Crystal record: Fe4GaAlN2 (P-6m2)

This crystal was derived from Ti4GaAlN2 (P-6m2; itself a constructed crystal) by replacing Ti by Fe.

We optimised the atoms and lattice with plane-wave PBEsol in VASP, keeping the symmetry. For comparison we relaxed it with the machine-learned potential PET-OMat-S and optPBE-vdW (VASP).

Computing times, on virtual CPUs of a shared Intel Xeon server
Method | k-points | One run
PBEsol (VASP) | 14×14×3 | not given
optPBE-vdW (VASP) | 14×14×3 | not given
HSE06 (VASP) | 8×8×2 | not given
RPA@PBEsol (VASP) | n/a | not given
PET-OMat-S | n/a | under 1 s on 1 CPU
PBEsol+DMFT (w2dynamics) | 20×20×4 | 12 min on 8 CPUs
One run is the wall time to compute the 8-atom cell from scratch, at fixed geometry with those k-points, plus any analysis of its bands, orbitals and charges, which differs between methods. The RPA's time for a cell covers about twenty starts of its program, on the primitive cell and several k-meshes, which count as one run. DMFT's k-points and times are for primitive cells, which can have fewer atoms, and one run covers its bands and all the iterations of its loop.

optPBE-vdW is a nonlocal van der Waals functional whose exchange was fitted to molecular dimers. The spins were started parallel, and another order may lie lower.

The crystal is hexagonal (P-6m2). Its primitive cell in JSON:
{"lattice_angstrom": [[2.8309, 0.0, 0.0], [-1.4155, 2.4517, 0.0], [0.0, 0.0, 11.7498]], "species": ["N", "N", "Al", "Fe", "Fe", "Fe", "Fe", "Ga"], "fractional": [[0.6667, 0.3333, 0.2478], [0.6667, 0.3333, 0.7522], [0.3333, 0.6667, 0.5], [0.0, 0.0, 0.3311], [0.0, 0.0, 0.6689], [0.3333, 0.6667, 0.1673], [0.3333, 0.6667, 0.8327], [0.0, 0.0, 0.0]]}

Property | Method and value
Formation energy (eV/atom) | PBEsol gives −0.226, PET-OMat-S gives −0.109, optPBE-vdW gives −0.128
Spin moment per atom (μB) | PBEsol gives 0.07, optPBE-vdW gives 0.09
Volume per atom (Å³) | PBEsol gives 10.19, PET-OMat-S gives 10.60, optPBE-vdW gives 10.64
Bulk modulus (GPa) | PET-OMat-S gives 147

It has no band gap in PBEsol, and the states at the Fermi level are mainly Fe d. OFR2 in the program VASP has no result, as it failed a test of convergence. Dynamical mean-field theory (PBEsol+DMFT in w2dynamics; U = 7.2 eV and J = 0.82 eV on Fe d; a static U of 6 eV on N p) describes the paramagnet at 600 K. Such results depend on U and J, and some true Mott insulators stay metals. The paramagnet is a Fermi liquid. It has a mass enhancement of 1.7 and no large unscreened d moment.

At 0 K, PET-OMat-S finds no imaginary vibration in a supercell of 32 atoms. The RPA's numerical error is about 5 meV per atom in a crystal with a clear gap and 15 in one without (40 in a magnetic metal), or at times three times that, so it doesn't resolve smaller differences. Its formation energies count from magnetic elements whose own energies can be 0.1 to 0.2 eV per atom off. In RPA@PBEsol (VASP), at the PBEsol geometry and so with some strain energy, this crystal's formation energy from the elements is 0.015 eV/atom.